Relaxed point defects in Sc5Ir4Si10 (P4/mbm)

Each is one defect in a periodic cell, named by the atoms that it adds and removes. Nearby atoms may have rearranged, and its site needn't be the most stable one. Unless it was free, the lattice is the bulk crystal's, which may come from another functional.

One interstitial H atom (HIr16Sc20Si40), relaxed in r2SCAN with the lattice free:
77
Lattice="-0.0179 0.0221 -8.1893 -12.3049 -0.0417 12.257 0.0354 12.3267 12.2507" pbc="T T T"
Si -1.91 0.045 -6.192
Ir -3.023 0.228 -4.112
Si -1.833 0.046 -2.096
Sc -4.025 2.12 -2.085
Ir -3.017 0.217 -0.075
Si -0.81 6.985 -0.063
Si -5.33 0.812 -0.031
Si -2.028 2.448 0.009
Si -3.679 4.108 -0.023
Sc -7.564 1.403 1.996
Si -0.357 2.048 2.004
Sc -3.956 2.123 2.01
Sc -1.466 4.738 2.003
Si -9.83 2.024 3.966
Si -2.022 2.44 4.02
Si -3.672 4.1 4.035
Si -0.801 6.976 4.034
Ir -0.205 9.29 4.005
Si -5.321 0.798 4.05
Ir -5.909 3.114 4.053
Sc -6.161 6.166 4.084
Ir -3.114 6.385 4.052
Si -8.19 3.678 4.183
Sc -7.599 1.394 6.091
Sc -10.282 3.862 6.094
Si -6.037 4.248 6.114
Sc -1.411 4.724 6.105
Si -8.108 5.622 6.127
Si -4.263 6.227 6.104
Si -5.782 8.217 6.096
Sc -2.158 8.294 6.09
Si -0.109 10.428 6.069
Si -8.181 3.669 7.977
Sc -12.291 -0.024 8.084
Ir -12.061 2.997 8.147
Ir -3.108 6.375 8.149
Si -4.096 8.606 8.089
Ir -0.194 9.279 8.114
Si -2.437 10.262 8.141
Si -9.824 2.001 8.235
Ir -5.902 3.104 8.169
Ir -9.189 5.916 8.179
Sc -6.158 6.154 8.165
Ir -6.39 9.178 8.156
Si -12.106 1.805 10.164
Sc -10.125 4.017 10.19
Si -6.025 4.269 10.209
Si -8.024 6.132 10.224
Si -4.268 6.22 10.199
Si -6.22 8.002 10.202
Sc -2.093 8.274 10.178
Sc -8.187 10.124 10.169
Sc -4.668 10.883 10.178
Si -8.565 8.16 12.137
Sc -12.28 -0.028 12.189
Ir -12.048 2.987 12.194
Si -11.485 5.303 12.244
Si -4.072 8.599 12.25
Ir -6.356 9.184 12.236
Si -10.234 9.828 12.168
Si -6.918 11.504 12.231
Ir -9.174 5.9 12.28
Si -2.416 10.257 12.26
Sc -10.885 7.451 14.246
Sc -8.219 10.15 14.252
Sc -4.637 10.883 14.275
H -9.198 8.535 14.822
Si -11.477 5.292 16.323
Si -8.579 8.154 16.306
Si -6.91 11.487 16.279
Ir -9.218 12.085 16.268
Si -10.314 9.932 16.722
Si -10.323 11.862 18.327
Sc -10.832 7.561 18.356
Ir -9.215 12.05 20.365
Si -12.264 10.388 22.418
Si -10.379 12.16 22.417
